Relaxed surfaces of Ti7MoN8 (Fm-3m)

Miller indices refer to the conventional cell with roughly a = 8.5 Å. A slab's termination, or an adsorbate's site, needn't be the most stable one. Unless it was free, the lattice is the bulk crystal's, which may come from another functional.

A (100) slab with O added as an adsorbate (4 Mo, 32 N, 1 O and 28 Ti atoms), relaxed in r2SCAN with the first 32 atoms held:
65
Lattice="5.9989 5.9989 0 -5.9989 5.9989 0 0 0 21.1067" pbc="T T F"
N 0 0 5.986
N 0 5.999 5.986
N 0 2.999 6.127
N -2.999 5.999 6.127
N 2.999 5.999 6.127
N 0 8.998 6.127
N -2.999 2.999 6.161
N 2.999 2.999 6.161
Ti -1.472 1.472 6.277
Ti 1.472 1.472 6.277
Ti -4.527 4.527 6.277
Ti -1.472 4.527 6.277
Ti 1.472 4.527 6.277
Ti 4.527 4.527 6.277
Ti -1.472 7.471 6.277
Ti 1.472 7.471 6.277
Mo 0 0 8.265
N -1.531 1.531 8.265
N 1.531 1.531 8.265
Ti -2.999 2.999 8.265
Ti 0 2.999 8.265
Ti 2.999 2.999 8.265
N -4.468 4.468 8.265
N -1.531 4.468 8.265
N 1.531 4.468 8.265
N 4.468 4.468 8.265
Ti -2.999 5.999 8.265
Mo 0 5.999 8.265
Ti 2.999 5.999 8.265
N -1.531 7.53 8.265
N 1.531 7.53 8.265
Ti 0 8.998 8.265
N -2.997 2.997 10.31
Ti -1.521 1.521 10.406
Ti 1.547 1.549 10.353
N -0.003 2.999 10.414
N 2.999 3 10.431
Ti -4.475 4.475 10.413
Ti -1.522 4.476 10.41
Ti 1.547 4.452 10.352
Ti 4.45 4.452 10.353
N -2.999 5.997 10.414
N 3 6.002 10.414
Ti -1.548 7.547 10.354
Ti 1.523 7.521 10.41
N 0.002 8.998 10.414
N 0 0 10.454
N -0.001 6 10.454
Mo -3.005 3.005 12.356
Ti -0.005 3 12.39
Ti -5.997 5.997 12.405
Ti -3 5.993 12.391
Ti 0 5.998 12.405
Ti 2.999 6.004 12.39
Ti 0.005 8.999 12.391
N 1.489 1.491 12.501
N 1.488 4.511 12.502
N 4.508 4.509 12.501
N -1.492 7.491 12.5
N -1.462 1.462 12.575
N -4.539 4.539 12.585
N -1.461 4.538 12.58
N 1.461 7.46 12.58
Mo 2.994 3.005 12.957
O 2.996 3.003 14.632

A (100) slab with O added as an adsorbate (4 Mo, 32 N, 1 O and 28 Ti atoms), relaxed in r2SCAN with the first 32 atoms held:
65
Lattice="5.9989 5.9989 0 -5.9989 5.9989 0 0 0 21.1067" pbc="T T F"
N -1.47 1.47 6.047
N 1.47 1.47 6.047
N -4.529 4.529 6.047
N -1.47 4.529 6.047
N 1.47 4.529 6.047
N 4.529 4.529 6.047
N -1.47 7.468 6.047
N 1.47 7.468 6.047
Ti 0 0 6.181
Ti 0 2.999 6.224
Ti -2.999 5.999 6.224
Ti 0 5.999 6.181
Ti 2.999 5.999 6.224
Ti 0 8.998 6.224
Mo -2.999 2.999 6.257
Mo 2.999 2.999 6.257
N 0 0 8.177
Ti -1.5 1.5 8.221
Ti 1.5 1.5 8.221
N 0 2.999 8.221
Ti -4.499 4.499 8.221
Ti -1.5 4.499 8.221
Ti 1.5 4.499 8.221
Ti 4.499 4.499 8.221
N -2.999 5.999 8.221
N 0 5.999 8.177
N 2.999 5.999 8.221
Ti -1.5 7.499 8.221
Ti 1.5 7.499 8.221
N 0 8.998 8.221
N -2.999 2.999 8.265
N 2.999 2.999 8.265
N -1.509 1.509 10.335
Ti -0.046 2.945 10.315
Ti -2.97 2.97 10.347
Ti 2.988 3.011 10.305
N -4.455 4.455 10.341
Ti -3.014 5.997 10.306
Ti 3.054 6.045 10.315
Ti 0.002 9.013 10.306
N 1.516 1.525 10.361
N -1.52 4.482 10.371
N 1.512 4.487 10.376
N 4.474 4.483 10.361
N -1.528 7.526 10.369
N 1.517 7.519 10.371
Mo -5.975 5.975 10.499
Mo -0.003 6.002 10.528
Ti -4.541 4.541 12.33
Ti 1.431 1.482 12.355
N -3.031 3.031 12.412
N 2.988 3.011 12.421
Ti -1.469 4.543 12.363
Ti 1.456 4.542 12.354
Ti 4.516 4.568 12.355
Ti -1.482 7.481 12.356
Ti 1.456 7.468 12.363
N -0.002 3.024 12.468
N -3.018 6.013 12.467
N 2.975 6.001 12.468
N -0.014 9.016 12.467
N -0.036 0.036 12.661
N -0.012 6.011 12.723
Ti -1.545 1.545 13.021
O -1.635 1.635 14.648

A (100) slab with OH added as an adsorbate (1 H, 4 Mo, 32 N, 1 O and 28 Ti atoms), relaxed in r2SCAN with the first 32 atoms held:
66
Lattice="5.9989 5.9989 0 -5.9989 5.9989 0 0 0 21.1067" pbc="T T F"
N -1.47 1.47 6.047
N 1.47 1.47 6.047
N -4.529 4.529 6.047
N -1.47 4.529 6.047
N 1.47 4.529 6.047
N 4.529 4.529 6.047
N -1.47 7.468 6.047
N 1.47 7.468 6.047
Ti 0 0 6.181
Ti 0 2.999 6.224
Ti -2.999 5.999 6.224
Ti 0 5.999 6.181
Ti 2.999 5.999 6.224
Ti 0 8.998 6.224
Mo -2.999 2.999 6.257
Mo 2.999 2.999 6.257
N 0 0 8.177
Ti -1.5 1.5 8.221
Ti 1.5 1.5 8.221
N 0 2.999 8.221
Ti -4.499 4.499 8.221
Ti -1.5 4.499 8.221
Ti 1.5 4.499 8.221
Ti 4.499 4.499 8.221
N -2.999 5.999 8.221
N 0 5.999 8.177
N 2.999 5.999 8.221
Ti -1.5 7.499 8.221
Ti 1.5 7.499 8.221
N 0 8.998 8.221
N -2.999 2.999 8.265
N 2.999 2.999 8.265
N -1.523 1.523 10.349
Ti -3.023 3.022 10.323
Ti -0.001 2.999 10.301
Ti -3.037 5.973 10.303
Ti 3 6 10.301
Ti -2.997 8.995 10.297
Ti 0.026 9.034 10.302
N -4.48 4.48 10.385
N -1.52 4.479 10.367
N 1.527 4.472 10.365
N -4.479 7.517 10.364
N -1.513 7.512 10.368
N 1.52 7.518 10.366
N -1.517 10.478 10.364
Mo -5.994 5.995 10.528
Mo 0.009 5.99 10.521
Ti -1.454 1.454 12.337
Ti -1.466 7.463 12.343
N -2.972 2.972 12.409
Ti -1.475 4.525 12.356
Ti 1.469 4.529 12.354
N -2.985 6.006 12.445
Ti -4.517 7.458 12.353
Ti 1.473 7.474 12.356
N -2.995 8.994 12.431
N -0.008 8.983 12.445
Ti -1.458 10.516 12.353
N 0.007 2.996 12.475
N 3.002 5.991 12.475
Ti -4.516 4.515 12.697
N -5.992 5.992 12.73
N 0.002 5.996 12.72
O 1.648 10.346 14.55
H 1.09 10.888 15.112

A (100) slab with OH added as an adsorbate (1 H, 4 Mo, 32 N, 1 O and 28 Ti atoms), relaxed in r2SCAN with the first 32 atoms held:
66
Lattice="5.9989 5.9989 0 -5.9989 5.9989 0 0 0 21.1067" pbc="T T F"
N 0 0 5.986
N 0 5.999 5.986
N 0 2.999 6.127
N -2.999 5.999 6.127
N 2.999 5.999 6.127
N 0 8.998 6.127
N -2.999 2.999 6.161
N 2.999 2.999 6.161
Ti -1.472 1.472 6.277
Ti 1.472 1.472 6.277
Ti -4.527 4.527 6.277
Ti -1.472 4.527 6.277
Ti 1.472 4.527 6.277
Ti 4.527 4.527 6.277
Ti -1.472 7.471 6.277
Ti 1.472 7.471 6.277
Mo 0 0 8.265
N -1.531 1.531 8.265
N 1.531 1.531 8.265
Ti -2.999 2.999 8.265
Ti 0 2.999 8.265
Ti 2.999 2.999 8.265
N -4.468 4.468 8.265
N -1.531 4.468 8.265
N 1.531 4.468 8.265
N 4.468 4.468 8.265
Ti -2.999 5.999 8.265
Mo 0 5.999 8.265
Ti 2.999 5.999 8.265
N -1.531 7.53 8.265
N 1.531 7.53 8.265
Ti 0 8.998 8.265
N 2.999 2.998 10.294
N 2.998 8.998 10.298
N -0.001 0 10.437
Ti -1.505 1.505 10.43
Ti 1.506 1.506 10.418
N 0 3 10.427
Ti -4.496 4.496 10.419
Ti -1.538 4.463 10.425
Ti 1.535 4.464 10.422
Ti 4.492 4.491 10.42
N -2.999 5.999 10.427
N -0.001 5.999 10.447
N 2.999 5.999 10.427
Ti -1.535 7.534 10.422
Ti 1.535 7.535 10.421
N 0 8.998 10.427
Mo -2.995 3.005 12.341
Mo 3.003 3.005 12.336
Ti 0.005 3.001 12.41
Ti -3.003 5.997 12.415
Ti -0.002 6 12.423
Ti 3.001 5.99 12.411
Ti -0.002 9.005 12.415
N 1.475 1.476 12.523
N -4.526 4.528 12.544
N 4.527 4.528 12.529
N -1.468 1.47 12.561
N -1.469 4.531 12.577
N 1.471 4.529 12.574
N -1.471 7.472 12.57
N 1.471 7.471 12.569
Ti 0.001 0.001 12.786
O -5.959 5.967 14.653
H -0.525 0.541 15.174

A (100) slab (4 Mo, 32 N and 28 Ti atoms), relaxed in r2SCAN with the first 32 atoms held:
64
Lattice="5.9989 5.9989 0 -5.9989 5.9989 0 0 0 21.1067" pbc="T T F"
N -1.47 1.47 6.047
N 1.47 1.47 6.047
N -4.529 4.529 6.047
N -1.47 4.529 6.047
N 1.47 4.529 6.047
N 4.529 4.529 6.047
N -1.47 7.468 6.047
N 1.47 7.468 6.047
Ti 0 0 6.181
Ti 0 2.999 6.224
Ti -2.999 5.999 6.224
Ti 0 5.999 6.181
Ti 2.999 5.999 6.224
Ti 0 8.998 6.224
Mo -2.999 2.999 6.257
Mo 2.999 2.999 6.257
N 0 0 8.177
Ti -1.5 1.5 8.221
Ti 1.5 1.5 8.221
N 0 2.999 8.221
Ti -4.499 4.499 8.221
Ti -1.5 4.499 8.221
Ti 1.5 4.499 8.221
Ti 4.499 4.499 8.221
N -2.999 5.999 8.221
N 0 5.999 8.177
N 2.999 5.999 8.221
Ti -1.5 7.499 8.221
Ti 1.5 7.499 8.221
N 0 8.998 8.221
N -2.999 2.999 8.265
N 2.999 2.999 8.265
Ti -3 3 10.3
Ti 0 3.001 10.298
Ti 2.999 3 10.298
Ti -3 5.998 10.299
Ti 2.998 5.999 10.298
Ti 0.001 8.998 10.298
N -1.518 1.518 10.367
N 1.519 1.52 10.366
N -4.479 4.479 10.366
N -1.519 4.479 10.365
N 1.521 4.478 10.365
N 4.479 4.48 10.366
N -1.519 7.518 10.366
N 1.52 7.518 10.365
Mo -5.996 5.997 10.519
Mo 0.002 5.997 10.518
Ti -1.472 1.472 12.353
Ti 1.469 1.472 12.353
N -3.002 3.002 12.437
Ti -4.532 4.531 12.353
Ti -1.471 4.53 12.353
Ti 1.47 4.528 12.352
Ti 4.527 4.53 12.353
Ti -1.472 7.47 12.353
Ti 1.468 7.47 12.353
N -2.998 8.998 12.437
N -0.002 3.001 12.485
N -3.001 6 12.486
N 2.998 6 12.485
N -0.002 8.998 12.485
N -0.003 0.003 12.724
N -0.001 5.999 12.723
